Relaxed structures from a DFT study of these cases:
- HfCl4 adsorbed on a full inhibitor layer of butanal (bound by butanal + H* → C4H9O*; 3.0 per nm²) on hydroxylated monoclinic ZrO2(-111), with 4.5 bridging OH per nm²
- the reaction [C4H8O]H* + HfCl4 → [C4H8O]HfCl3* + HCl at a full inhibitor layer of butanal (bound by butanal + H* → C4H9O*; 3.0 per nm²) on hydroxylated monoclinic ZrO2(-111), with 4.5 bridging OH per nm²
- the reaction O-H* + HfCl4 → O-HfCl3* + HCl at a full inhibitor layer of butanal (bound by butanal + H* → C4H9O*; 3.0 per nm²) on hydroxylated monoclinic ZrO2(-111), with 4.5 bridging OH per nm²
- HfCl4 adsorbed on a full inhibitor layer of butanal (bound by butanal + H* → C4H9O*; 3.0 per nm²), less one molecule per cell, on hydroxylated monoclinic ZrO2(-111), with 4.5 bridging OH per nm²
- the reaction O-H* + HfCl4 → O-HfCl3* + HCl at a full inhibitor layer of butanal (bound by butanal + H* → C4H9O*; 3.0 per nm²), less one molecule per cell, on hydroxylated monoclinic ZrO2(-111), with 4.5 bridging OH per nm²
- the reaction [C4H8O]H* + HfCl4 → [C4H8O]HfCl3* + HCl at a full inhibitor layer of butanal (bound by butanal + H* → C4H9O*; 3.0 per nm²), less one molecule per cell, on hydroxylated monoclinic ZrO2(-111), with 4.5 bridging OH per nm²

They can include metastable forms and reference structures, such as a clean host or a free molecule. Learned potentials proposed many of the starting structures, and made any amorphous part.

A slab (C16Cl4H44HfO82Zr36), relaxed in r2SCAN+rVV10 with the first 45 atoms held:
183
Lattice="11.9703 0 0 -4.9808 11.1149 0 0 0 30" pbc="T T F"
H 0.136 2.003 6.001
H 6.455 5.707 6.001
H 0.808 9.414 6
H 7.439 2.711 6.131
H 1.79 6.416 6.131
H -3.862 10.115 6.135
O -0.314 2.757 6.399
O 6.005 6.461 6.4
O 0.357 10.167 6.4
O 7.946 3.331 6.665
O 2.297 7.037 6.664
O -3.355 10.739 6.665
O 10.665 0.424 7.316
O 5.014 4.129 7.315
O -0.636 7.834 7.316
O 4.149 0.677 7.63
O 8.146 0.699 7.563
Zr 9.684 2.355 7.648
O -1.501 4.382 7.631
O 2.496 4.404 7.561
Zr 4.033 6.059 7.648
O -3.155 8.109 7.562
O 4.819 8.087 7.63
Zr -1.617 9.764 7.648
Zr 3.741 2.632 8.046
Zr -1.91 6.337 8.046
Zr 4.411 10.042 8.046
Zr 6.226 0.108 8.101
Zr 0.575 3.813 8.1
Zr 6.894 7.518 8.101
O 1.751 2.014 8.175
O 8.07 5.719 8.178
O 2.42 9.424 8.178
Zr 0.501 0.4 8.405
Zr 6.821 4.106 8.405
Zr 1.17 7.811 8.405
O 5.89 2.14 8.743
O 0.24 5.845 8.743
O 6.559 9.55 8.743
O -0.659 2.231 9.026
O 5.661 5.936 9.027
O 0.01 9.641 9.027
O 8.57 3.07 9.241
O 2.919 6.775 9.241
O -2.731 10.48 9.241
O 3.799 3.038 9.974
O -1.857 6.726 9.992
O 4.482 10.446 9.984
O 6.679 0.194 10.309
O 1.026 3.889 10.309
O 7.355 7.594 10.312
O 0.246 0.308 10.543
O 6.566 4.029 10.533
O 0.913 7.725 10.544
Zr 5.545 2.043 10.862
Zr -0.1 5.744 10.865
Zr 6.232 9.435 10.856
O 4.239 0.459 11.02
O -1.395 4.162 11.05
O 4.918 7.877 11.035
Zr -0.255 2.321 11.131
Zr 0.407 9.742 11.144
Zr 6.056 6.034 11.156
Zr 8.62 3.56 11.254
Zr 2.97 7.257 11.26
Zr -2.675 10.941 11.263
O 4.105 5.448 11.441
O -1.549 9.131 11.436
O 9.763 1.749 11.46
Zr 8.427 0.176 11.569
Zr 2.784 3.869 11.579
Zr -2.868 7.553 11.606
O 1.804 1.857 11.871
O 8.12 5.57 11.884
O 2.488 9.289 11.855
O 7.327 2.016 12.054
O 1.656 5.699 12.074
O -3.996 9.377 12.1
O 4.49 2.892 12.418
O 5.206 10.319 12.45
O -1.144 6.578 12.469
O 0.506 10.247 13.132
O -0.168 2.774 13.174
O 6.165 6.57 13.168
O 9.017 3.757 13.533
O 3.299 7.392 13.46
O -2.344 11.075 13.464
O 8.125 0.099 13.678
O 2.428 3.763 13.701
O -3.185 7.415 13.771
Zr 1.575 1.751 14.02
O 6.537 3.922 13.988
Zr 2.201 9.209 14.004
Zr 7.803 5.494 14.051
O 0.88 7.614 14.143
O 0.225 0.199 14.229
Zr 7.679 2.108 14.343
Zr 2.058 5.798 14.34
Zr 4.544 3.337 14.406
Zr -1.069 7.067 14.443
Zr -3.595 9.494 14.382
Zr 5.226 10.747 14.388
O 5.748 1.487 14.524
Zr -1.237 3.532 14.645
O 0.051 5.178 14.671
Zr 5.03 7.333 14.699
O 6.422 8.906 14.731
Zr -0.581 11.027 14.681
O 4.121 5.341 14.763
O -1.514 9.043 14.775
O 9.767 1.645 14.966
O 3.312 1.769 15.141
O 3.968 9.223 15.122
O 9.512 5.467 15.587
O 0.522 2.545 15.744
O 6.618 6.146 15.714
O 1.117 10.038 15.66
O 7.534 2.688 16.288
H 5.744 4.608 16.349
O 2.31 6.505 16.263
O -3.435 10.126 16.343
H 0.923 9.475 16.417
O 5.407 3.692 16.484
H 7.022 6.563 16.494
H 5.653 1.052 16.861
O -1.057 3.633 16.946
O 4.397 7.302 16.893
O -1.309 10.887 16.858
H 3.332 0.674 16.979
C 0.392 3.086 16.969
Cl -0.422 7.229 17.001
H 4.042 8.204 16.966
C 6.49 2.949 17.146
H 0.976 4.005 17.113
H -1.923 8.992 17.106
H 3.755 5.411 17.217
C 3.273 6.394 17.227
C -2.401 9.959 17.219
H 10.342 2.964 17.385
H -0.025 0.177 17.469
H 10.547 1.216 17.508
Hf -2.074 5.527 17.64
C 5.887 1.682 17.712
H 6.82 3.621 17.938
C 11.462 0.958 18.062
H 1.668 8.5 18.119
H 4.953 1.936 18.226
C 0.434 2.165 18.157
Cl 8.157 7.03 18.243
H 7.847 1.036 18.312
H 1.472 1.846 18.271
C 2.793 6.74 18.626
H 1.607 10.964 18.566
C 6.814 0.916 18.655
H 3.294 8.853 18.695
C -2.731 10.195 18.679
H 2.042 0.141 18.844
H 1.921 6.115 18.835
C 2.423 8.203 18.851
H -3.65 9.653 18.908
H 0.2 2.778 19.035
Cl 8.892 3.75 18.953
H 3.578 6.451 19.331
H -0.68 10.258 19.322
C 11.054 0.442 19.437
H 5.464 10.654 19.351
H -1.422 8.676 19.458
Cl -0.562 5.555 19.56
C -1.606 9.745 19.605
H -0.045 0.196 20.046
H 10.472 1.193 19.974
C 6.678 1.339 20.112
H 6.818 2.415 20.231
C 1.885 8.436 20.258
H 0.993 7.833 20.43
H 1.627 9.484 20.419
H 5.685 1.086 20.493
H 7.416 0.841 20.744
H 2.629 8.156 21.008
C -1.922 10.013 21.069
H -2.094 11.077 21.249
H -2.821 9.474 21.378
H -1.105 9.692 21.716

A slab (C16Cl4H44HfO82Zr36), relaxed in r2SCAN+rVV10 with the first 45 atoms held:
183
Lattice="11.9703 0 0 -4.9808 11.1149 0 0 0 30" pbc="T T F"
H 0.136 2.003 6.001
H 6.455 5.707 6.001
H 0.808 9.414 6
H 7.439 2.711 6.131
H 1.79 6.416 6.131
H -3.862 10.115 6.135
O -0.314 2.757 6.399
O 6.005 6.461 6.4
O 0.357 10.167 6.4
O 7.946 3.331 6.665
O 2.297 7.037 6.664
O -3.355 10.739 6.665
O 10.665 0.424 7.316
O 5.014 4.129 7.315
O -0.636 7.834 7.316
O 4.149 0.677 7.63
O 8.146 0.699 7.563
Zr 9.684 2.355 7.648
O -1.501 4.382 7.631
O 2.496 4.404 7.561
Zr 4.033 6.059 7.648
O -3.155 8.109 7.562
O 4.819 8.087 7.63
Zr -1.617 9.764 7.648
Zr 3.741 2.632 8.046
Zr -1.91 6.337 8.046
Zr 4.411 10.042 8.046
Zr 6.226 0.108 8.101
Zr 0.575 3.813 8.1
Zr 6.894 7.518 8.101
O 1.751 2.014 8.175
O 8.07 5.719 8.178
O 2.42 9.424 8.178
Zr 0.501 0.4 8.405
Zr 6.821 4.106 8.405
Zr 1.17 7.811 8.405
O 5.89 2.14 8.743
O 0.24 5.845 8.743
O 6.559 9.55 8.743
O -0.659 2.231 9.026
O 5.661 5.936 9.027
O 0.01 9.641 9.027
O 8.57 3.07 9.241
O 2.919 6.775 9.241
O -2.731 10.48 9.241
O 3.801 3.043 9.973
O -1.855 6.73 9.992
O 4.484 10.447 9.983
O 6.679 0.195 10.309
O 1.026 3.89 10.312
O 7.355 7.596 10.313
O 0.246 0.308 10.545
O 6.565 4.029 10.534
O 0.912 7.726 10.545
Zr 5.543 2.042 10.861
Zr -0.101 5.745 10.868
Zr 6.234 9.434 10.857
O 4.238 0.458 11.012
O -1.397 4.163 11.044
O 4.917 7.877 11.03
Zr -0.255 2.322 11.134
Zr 0.406 9.744 11.146
Zr 6.057 6.035 11.159
Zr 8.62 3.565 11.252
Zr 2.969 7.26 11.26
Zr -2.674 10.942 11.265
O 4.107 5.447 11.449
O -1.545 9.132 11.444
O 9.763 1.751 11.464
Zr 8.427 0.175 11.566
Zr 2.782 3.868 11.58
Zr -2.866 7.552 11.61
O 1.803 1.858 11.871
O 8.121 5.575 11.881
O 2.484 9.291 11.853
O 7.326 2.016 12.052
O 1.656 5.701 12.076
O -3.993 9.377 12.105
O 4.479 2.872 12.42
O 5.205 10.315 12.449
O -1.147 6.572 12.474
O 0.512 10.271 13.135
O -0.162 2.784 13.175
O 6.172 6.589 13.167
O 9.02 3.764 13.521
O 3.299 7.402 13.457
O -2.337 11.082 13.466
O 8.122 0.102 13.674
O 2.43 3.77 13.704
O -3.182 7.417 13.78
O 6.525 3.934 13.93
Zr 1.578 1.754 14.022
Zr 2.2 9.215 14.007
Zr 7.802 5.491 14.053
O 0.872 7.621 14.131
O 0.229 0.201 14.22
Zr 7.683 2.119 14.32
Zr 2.058 5.809 14.337
Zr 4.546 3.345 14.403
Zr -3.586 9.5 14.384
Zr 5.23 10.754 14.384
Zr -1.069 7.069 14.452
O 5.761 1.506 14.58
Zr -1.24 3.54 14.644
O 0.056 5.182 14.685
Zr 5.032 7.346 14.693
O 6.43 8.916 14.745
Zr -0.571 11.038 14.693
O 4.116 5.352 14.768
O -1.506 9.05 14.781
O 9.765 1.647 14.946
O 3.314 1.777 15.142
O 3.972 9.233 15.117
O 9.513 5.453 15.59
O 0.509 2.532 15.748
O 6.614 6.153 15.708
O 1.121 10.045 15.661
O 7.598 2.834 16.224
O 2.319 6.585 16.239
H 5.697 4.675 16.296
O -3.402 10.164 16.34
O 5.431 3.738 16.45
H 0.941 9.495 16.43
H 7.016 6.552 16.498
O -1.119 3.573 16.936
O 4.419 7.332 16.89
H 4.081 8.243 16.945
O -1.278 10.924 16.879
H 3.337 0.705 16.974
C 0.336 3.01 16.989
Cl -0.456 7.206 17.02
C 6.584 3.119 17.112
H -1.889 9.019 17.087
H 5.592 1.239 17.167
H 0.917 3.917 17.202
H 3.727 5.46 17.208
C 3.267 6.453 17.213
C -2.374 9.98 17.219
H 10.262 2.901 17.345
H 11.833 0.094 17.371
H 10.425 1.134 17.461
Hf -2.083 5.467 17.652
H 6.909 3.888 17.814
C 6.129 1.885 17.862
C 11.344 0.85 17.994
H 7.043 1.349 18.133
C 0.32 2.047 18.143
H 3.444 2.529 18.066
H 1.653 8.562 18.064
H 1.349 1.709 18.279
Cl 8.14 6.964 18.263
C 2.784 6.817 18.605
H 3.277 8.932 18.633
H 4.182 3.962 18.745
C -2.713 10.183 18.681
H 1.917 6.189 18.825
C 2.409 8.282 18.803
H 2.092 0.131 18.877
C 4.004 2.903 18.93
H -3.651 9.662 18.883
H 0.07 2.636 19.033
Cl 8.899 3.688 19.021
C 5.31 2.138 19.127
H 5.383 10.478 19.238
H 3.573 6.544 19.315
H -0.652 10.091 19.277
C 10.95 0.278 19.351
Cl -0.52 5.472 19.53
H -1.523 8.588 19.497
H 5.092 1.164 19.575
C -1.611 9.674 19.603
H 3.365 2.823 19.813
H 10.352 0.999 19.913
H 5.934 2.672 19.852
H 11.829 0.035 19.95
C 1.868 8.545 20.203
H 1.622 9.599 20.343
H 0.967 7.955 20.381
H 2.605 8.27 20.961
C -1.866 10.03 21.06
H -1.93 11.113 21.196
H -2.806 9.596 21.409
H -1.069 9.659 21.706

A slab (C16H44O82Zr36), relaxed in r2SCAN+rVV10 with the first 45 atoms held:
178
Lattice="11.9703 0 0 -4.9808 11.1149 0 0 0 27.5" pbc="T T F"
H 0.136 2.003 6.001
H 6.455 5.707 6.001
H 0.808 9.414 6
H 7.439 2.711 6.131
H 1.79 6.416 6.131
H -3.862 10.115 6.135
O -0.314 2.757 6.399
O 6.005 6.461 6.4
O 0.357 10.167 6.4
O 7.946 3.331 6.665
O 2.297 7.037 6.664
O -3.355 10.739 6.665
O 10.665 0.424 7.316
O 5.014 4.129 7.315
O -0.636 7.834 7.316
O 4.149 0.677 7.63
O 8.146 0.699 7.563
Zr 9.684 2.355 7.648
O -1.501 4.382 7.631
O 2.496 4.404 7.561
Zr 4.033 6.059 7.648
O -3.155 8.109 7.562
O 4.819 8.087 7.63
Zr -1.617 9.764 7.647
Zr 3.741 2.632 8.046
Zr -1.91 6.337 8.046
Zr 4.411 10.042 8.046
Zr 6.226 0.108 8.101
Zr 0.575 3.813 8.1
Zr 6.894 7.518 8.101
O 1.751 2.014 8.175
O 8.07 5.719 8.178
O 2.42 9.424 8.178
Zr 0.501 0.4 8.405
Zr 6.821 4.106 8.405
Zr 1.17 7.811 8.405
O 5.89 2.14 8.743
O 0.24 5.845 8.743
O 6.559 9.55 8.743
O -0.659 2.231 9.026
O 5.661 5.936 9.027
O 0.01 9.641 9.027
O 8.57 3.07 9.241
O 2.919 6.775 9.241
O -2.731 10.48 9.241
O 3.792 3.025 9.989
O -1.847 6.729 9.978
O 4.474 10.432 9.985
O 6.673 0.184 10.31
O 1.037 3.884 10.316
O 7.345 7.601 10.305
O 0.248 0.322 10.541
O 6.56 4.022 10.538
O 0.915 7.723 10.543
Zr -0.082 5.729 10.845
Zr 5.539 2.041 10.869
Zr 6.223 9.443 10.853
O 4.24 0.46 11.038
O -1.397 4.167 11.039
O 4.913 7.876 11.037
Zr -0.26 2.331 11.158
Zr 8.62 3.546 11.25
Zr 6.049 6.033 11.156
Zr 0.403 9.741 11.153
Zr 2.969 7.247 11.265
Zr -2.682 10.96 11.27
O 9.758 1.733 11.433
O 4.104 5.438 11.444
O -1.552 9.146 11.434
Zr 8.423 0.167 11.568
Zr 2.79 3.855 11.609
Zr -2.88 7.582 11.559
O 8.129 5.575 11.847
O 1.799 1.857 11.91
O 2.478 9.273 11.87
O 7.309 1.99 12.056
O 1.661 5.692 12.085
O -4.001 9.41 12.075
O -1.129 6.601 12.418
O 4.509 2.883 12.465
O 5.214 10.327 12.454
O -0.172 2.814 13.186
O 6.146 6.558 13.162
O 0.49 10.241 13.16
O 8.984 3.658 13.441
O 3.331 7.384 13.49
O -2.35 11.074 13.503
O 8.104 0.076 13.67
O 2.461 3.764 13.737
O -3.211 7.468 13.67
O 6.55 3.907 14.031
Zr 7.858 5.469 13.98
Zr 2.197 9.195 14.016
Zr 1.536 1.77 14.07
O 0.908 7.606 14.19
O 0.25 0.174 14.313
Zr 7.707 2.09 14.309
Zr -1.076 7.01 14.345
Zr 2.085 5.787 14.366
Zr -3.566 9.455 14.356
Zr 5.228 10.75 14.394
Zr 4.575 3.323 14.465
O 5.759 1.484 14.659
Zr -1.273 3.639 14.677
O 0.113 5.202 14.681
Zr 5.064 7.32 14.711
O 6.424 8.896 14.725
Zr -0.577 11.016 14.723
O -1.477 8.998 14.765
O 9.749 1.629 14.889
O 4.156 5.333 14.856
O -2.359 5.483 15.107
O 3.294 1.754 15.191
O 3.955 9.243 15.167
O 6.726 6.189 15.736
O 1.107 10.001 15.706
O 0.391 2.549 15.758
O 7.734 2.7 16.298
H 5.903 4.683 16.349
O 2.191 6.384 16.337
H 7.219 6.688 16.396
O -3.39 9.716 16.422
H 1.58 10.448 16.413
O 5.62 3.763 16.561
H 3.858 8.213 16.801
H 6.572 10.942 16.767
O 4.252 7.324 16.893
H -1.608 8.839 16.93
O -1.412 10.826 16.922
H 3.026 0.514 16.986
H 9.913 2.731 17.023
O -1.345 3.396 16.961
H 10.08 0.767 17.098
C -0.014 2.768 17.053
C 6.774 3.121 17.185
C -2.28 9.658 17.203
H 5.673 1.315 17.335
C 3.16 6.397 17.285
H 3.694 5.443 17.367
C 11.013 0.391 17.536
H 0.595 3.558 17.514
H -2.595 6.899 17.52
H 7.204 3.9 17.834
H 1.176 8.198 17.796
C -0.069 1.559 17.969
C 6.217 1.977 18.015
H 7.978 0.744 18.059
H 0.959 1.206 18.099
H 5.182 9.679 18.347
H 7.597 8.379 18.441
H 2.638 8.989 18.359
C 2.615 6.843 18.635
C -2.718 7.01 18.601
C 1.915 8.197 18.602
H 5.484 2.39 18.716
C -2.606 9.571 18.679
C 5.697 10.577 18.695
C 7.29 1.206 18.775
H -0.394 1.928 18.95
H 8.682 6.143 18.943
H 1.899 6.077 18.951
H -1.722 6.947 19.048
C -3.423 8.311 18.978
H -3.162 10.463 18.988
H 8.703 2.806 19.232
H -1.667 9.554 19.241
H 6.599 10.255 19.217
H 6.814 0.387 19.321
H 3.43 6.847 19.366
H 5.053 11.076 19.423
C 8.073 2.08 19.751
C 1.253 8.533 19.931
H 0.747 9.5 19.894
H -3.669 8.296 20.045
H 0.506 7.779 20.193
H 8.722 1.483 20.395
H 7.394 2.641 20.399
H 1.984 8.568 20.744

A slab (C16H44O82Zr36), relaxed in r2SCAN+rVV10 with the first 45 atoms held:
178
Lattice="11.9703 0 0 -4.9808 11.1149 0 0 0 27.5" pbc="T T F"
H 0.136 2.003 6.001
H 6.455 5.707 6.001
H 0.808 9.414 6
H 7.439 2.711 6.131
H 1.79 6.416 6.131
H -3.862 10.115 6.135
O -0.314 2.757 6.399
O 6.005 6.461 6.4
O 0.357 10.167 6.4
O 7.946 3.331 6.665
O 2.297 7.037 6.664
O -3.355 10.739 6.665
O 10.665 0.424 7.316
O 5.014 4.129 7.315
O -0.636 7.834 7.316
O 4.149 0.677 7.63
O 8.146 0.699 7.563
Zr 9.684 2.355 7.648
O -1.501 4.382 7.631
O 2.496 4.404 7.561
Zr 4.033 6.059 7.648
O -3.155 8.109 7.562
O 4.819 8.087 7.63
Zr -1.617 9.764 7.647
Zr 3.741 2.632 8.046
Zr -1.91 6.337 8.046
Zr 4.411 10.042 8.046
Zr 6.226 0.108 8.101
Zr 0.575 3.813 8.1
Zr 6.894 7.518 8.101
O 1.751 2.014 8.175
O 8.07 5.719 8.178
O 2.42 9.424 8.178
Zr 0.501 0.4 8.405
Zr 6.821 4.106 8.405
Zr 1.17 7.811 8.405
O 5.89 2.14 8.743
O 0.24 5.845 8.743
O 6.559 9.55 8.743
O -0.659 2.231 9.026
O 5.661 5.936 9.027
O 0.01 9.641 9.027
O 8.57 3.07 9.241
O 2.919 6.775 9.241
O -2.731 10.48 9.241
O 3.791 3.025 9.989
O -1.846 6.731 9.979
O 4.475 10.434 9.984
O 6.673 0.184 10.307
O 1.038 3.884 10.317
O 7.346 7.602 10.304
O 0.249 0.322 10.541
O 6.56 4.022 10.538
O 0.915 7.722 10.542
Zr -0.083 5.731 10.845
Zr 5.537 2.041 10.867
Zr 6.225 9.443 10.853
O 4.24 0.461 11.039
O -1.395 4.167 11.038
O 4.914 7.876 11.035
Zr 0.404 9.742 11.147
Zr -0.26 2.331 11.158
Zr 6.05 6.033 11.151
Zr 8.62 3.546 11.25
Zr 2.97 7.247 11.265
Zr -2.683 10.958 11.272
O 9.759 1.732 11.432
O 4.101 5.439 11.441
O -1.551 9.147 11.436
Zr 8.424 0.166 11.567
Zr 2.788 3.857 11.612
Zr -2.88 7.584 11.562
O 8.132 5.576 11.845
O 1.8 1.853 11.916
O 2.478 9.273 11.867
O 7.31 1.989 12.052
O 1.657 5.695 12.092
O -4.001 9.409 12.079
O -1.122 6.608 12.422
O 4.508 2.891 12.461
O 5.213 10.325 12.453
O -0.167 2.823 13.184
O 6.149 6.557 13.155
O 0.495 10.238 13.152
O 8.982 3.657 13.438
O 3.319 7.381 13.483
O -2.344 11.065 13.51
O 8.102 0.07 13.67
O 2.458 3.767 13.739
O -3.206 7.472 13.673
O 6.551 3.908 14.036
Zr 7.858 5.468 13.976
Zr 2.203 9.198 14.014
Zr 1.534 1.772 14.072
O 0.909 7.611 14.239
O 0.252 0.174 14.301
Zr 7.704 2.084 14.309
Zr 2.083 5.791 14.376
Zr -1.081 7.006 14.352
Zr -3.566 9.457 14.378
Zr 5.227 10.749 14.394
Zr 4.572 3.324 14.46
O 5.752 1.48 14.619
Zr -1.274 3.637 14.673
O 0.115 5.202 14.693
Zr 5.068 7.319 14.7
O 6.436 8.892 14.729
Zr -0.572 11.014 14.709
O -1.484 8.988 14.815
O 9.75 1.629 14.871
O 4.149 5.336 14.853
O -2.36 5.48 15.106
O 3.972 9.222 15.146
O 3.292 1.762 15.194
O 6.725 6.184 15.726
O 1.129 10.046 15.707
O 0.376 2.543 15.757
O 7.729 2.68 16.297
H 5.931 4.655 16.358
O 2.207 6.427 16.361
H 7.21 6.697 16.381
H 0.941 9.415 16.409
O -3.423 9.766 16.457
O 5.62 3.743 16.563
H 6.448 10.977 16.612
H 3.889 8.191 16.809
H 3.085 0.553 16.941
O 4.298 7.308 16.884
O -1.402 10.832 16.886
H 9.866 2.717 16.995
O -1.377 3.369 16.953
H -1.688 8.848 17.043
H 9.96 0.739 17.127
C -0.058 2.722 17.052
H 5.605 1.268 17.178
C 6.749 3.05 17.186
C -2.321 9.723 17.243
H 3.746 5.401 17.255
C 3.218 6.361 17.264
C 10.926 0.345 17.459
H 0.554 3.486 17.551
H 7.84 0.548 17.856
C -0.136 1.482 17.924
C 6.148 1.861 17.916
H 7.166 3.782 17.894
H 0.887 1.108 18.023
H 5.073 9.61 18.173
H 1.152 8.055 18.266
H 2.711 8.859 18.355
C 5.717 10.413 18.539
C 7.178 0.983 18.612
H 5.42 2.242 18.641
C 2.777 6.714 18.676
C -2.615 9.792 18.731
C 2.1 8.072 18.815
H 6.657 9.958 18.847
H -0.445 1.818 18.922
H -3.316 8.979 18.949
H 2.09 5.929 19.01
H -3.137 10.725 18.965
H 6.652 0.14 19.072
H 8.653 2.466 19.227
H 3.658 6.668 19.325
H -0.85 8.729 19.326
H -0.684 10.472 19.38
H 5.243 10.851 19.419
C -1.375 9.651 19.6
C 7.989 1.72 19.672
H 8.606 1.033 20.253
C 1.86 8.431 20.276
H 7.332 2.244 20.371
H 1.377 9.402 20.382
H 1.224 7.687 20.763
H 2.806 8.467 20.823
C -1.708 9.629 21.085
H -2.366 8.79 21.325
H -2.22 10.546 21.386
H -0.809 9.532 21.697

A slab (C16H44O82Zr36), relaxed in r2SCAN+rVV10 with the first 45 atoms held:
178
Lattice="11.9703 0 0 -4.9808 11.1149 0 0 0 27.5" pbc="T T F"
H 0.136 2.003 6.001
H 6.455 5.707 6.001
H 0.808 9.414 6
H 7.439 2.711 6.131
H 1.79 6.416 6.131
H -3.862 10.115 6.135
O -0.314 2.757 6.399
O 6.005 6.461 6.4
O 0.357 10.167 6.4
O 7.946 3.331 6.665
O 2.297 7.037 6.664
O -3.355 10.739 6.665
O 10.665 0.424 7.316
O 5.014 4.129 7.315
O -0.636 7.834 7.316
O 4.149 0.677 7.63
O 8.146 0.699 7.563
Zr 9.684 2.355 7.648
O -1.501 4.382 7.631
O 2.496 4.404 7.561
Zr 4.033 6.059 7.648
O -3.155 8.109 7.562
O 4.819 8.087 7.63
Zr -1.617 9.764 7.647
Zr 3.741 2.632 8.046
Zr -1.91 6.337 8.046
Zr 4.411 10.042 8.046
Zr 6.226 0.108 8.101
Zr 0.575 3.813 8.1
Zr 6.894 7.518 8.101
O 1.751 2.014 8.175
O 8.07 5.719 8.178
O 2.42 9.424 8.178
Zr 0.501 0.4 8.405
Zr 6.821 4.106 8.405
Zr 1.17 7.811 8.405
O 5.89 2.14 8.743
O 0.24 5.845 8.743
O 6.559 9.55 8.743
O -0.659 2.231 9.026
O 5.661 5.936 9.027
O 0.01 9.641 9.027
O 8.57 3.07 9.241
O 2.919 6.775 9.241
O -2.731 10.48 9.241
O 3.794 3.029 9.985
O -1.848 6.729 9.98
O 4.473 10.432 9.985
O 6.674 0.183 10.307
O 1.036 3.887 10.316
O 7.347 7.598 10.306
O 0.249 0.32 10.541
O 6.562 4.024 10.539
O 0.917 7.726 10.542
Zr -0.084 5.731 10.844
Zr 5.539 2.04 10.867
Zr 6.226 9.443 10.853
O 4.24 0.459 11.035
O -1.396 4.167 11.039
O 4.916 7.878 11.041
Zr 0.404 9.743 11.149
Zr -0.263 2.332 11.156
Zr 6.053 6.032 11.157
Zr 8.619 3.546 11.254
Zr 2.971 7.252 11.263
Zr -2.681 10.952 11.268
O 9.757 1.735 11.43
O 4.103 5.443 11.442
O -1.551 9.143 11.433
Zr 8.425 0.169 11.568
Zr 2.791 3.863 11.602
Zr -2.881 7.578 11.567
O 1.801 1.855 11.9
O 8.136 5.571 11.859
O 2.479 9.278 11.873
O 7.309 1.988 12.05
O 1.656 5.701 12.087
O -4 9.404 12.078
O -1.119 6.611 12.421
O 4.502 2.886 12.453
O 5.222 10.34 12.452
O -0.186 2.807 13.187
O 6.15 6.553 13.159
O 0.495 10.241 13.155
O 8.985 3.646 13.455
O 3.314 7.385 13.483
O -2.338 11.053 13.503
O 8.12 0.081 13.677
O 2.46 3.772 13.723
O -3.202 7.458 13.683
Zr 1.555 1.771 14.041
O 6.536 3.917 14.01
Zr 7.86 5.459 13.995
Zr 2.203 9.205 14.016
O 0.259 0.189 14.328
Zr 7.702 2.087 14.316
O 0.91 7.617 14.25
Zr 2.076 5.791 14.363
Zr -1.081 6.997 14.352
Zr -3.567 9.455 14.376
Zr 5.242 10.747 14.395
Zr 4.574 3.33 14.453
O 5.752 1.481 14.616
Zr -1.28 3.575 14.711
O 0.113 5.203 14.687
Zr 5.062 7.322 14.698
O 6.426 8.895 14.696
Zr -0.575 11.013 14.718
O -1.485 8.98 14.833
O 9.78 1.623 14.946
O 4.138 5.34 14.855
O -2.351 5.461 15.147
O 3.972 9.224 15.144
O 3.298 1.765 15.179
O 0.49 2.606 15.719
O 6.717 6.197 15.731
O 1.119 10.047 15.716
O 7.684 2.764 16.23
H 5.845 4.675 16.383
O 2.162 6.365 16.381
H 7.202 6.717 16.381
H 0.914 9.398 16.396
O -3.487 9.711 16.438
O 5.567 3.753 16.581
H 3.852 8.185 16.83
H 2.994 0.564 16.906
C 0.465 3.227 16.935
O 4.248 7.296 16.873
O -1.495 10.842 16.866
O -0.902 3.794 17.004
H 1.157 4.082 16.986
H -0.85 4.751 17.124
H -1.755 8.868 17.136
C 6.751 3.098 17.162
H 5.538 1.352 17.291
H 3.725 5.393 17.291
C 3.183 6.346 17.277
C -2.414 9.741 17.258
H 7.782 0.479 17.476
H 7.174 3.851 17.844
C 6.239 1.89 17.934
H -0.037 1.44 17.961
H 1.675 1.877 17.997
C 0.658 2.277 18.09
H 1.106 8.04 18.205
C 7.353 0.943 18.369
H 2.649 8.867 18.352
H 9.001 2.336 18.562
C 2.736 6.725 18.682
C -2.79 9.898 18.719
H 5.677 2.256 18.801
C 2.032 8.073 18.791
H -3.43 10.779 18.833
H 6.902 0.132 18.951
H 2.062 5.936 19.032
H -3.414 9.032 18.967
C 8.459 1.614 19.177
H 3.614 6.708 19.335
H -0.876 9.177 19.354
H 9.182 0.878 19.538
C 0.486 2.933 19.453
H 1.128 3.82 19.511
H -1.058 10.908 19.499
H -0.545 3.284 19.551
C -1.585 9.96 19.647
H 8.056 2.137 20.049
C 1.727 8.434 20.239
H 1.246 9.409 20.321
H 1.863 1.657 20.535
H 0.19 1.097 20.565
C 0.823 1.987 20.596
H 1.062 7.696 20.696
H 2.645 8.463 20.832
C -1.955 9.784 21.113
H -2.409 8.805 21.286
H -2.676 10.54 21.433
H 0.681 2.464 21.567
H -1.079 9.864 21.76
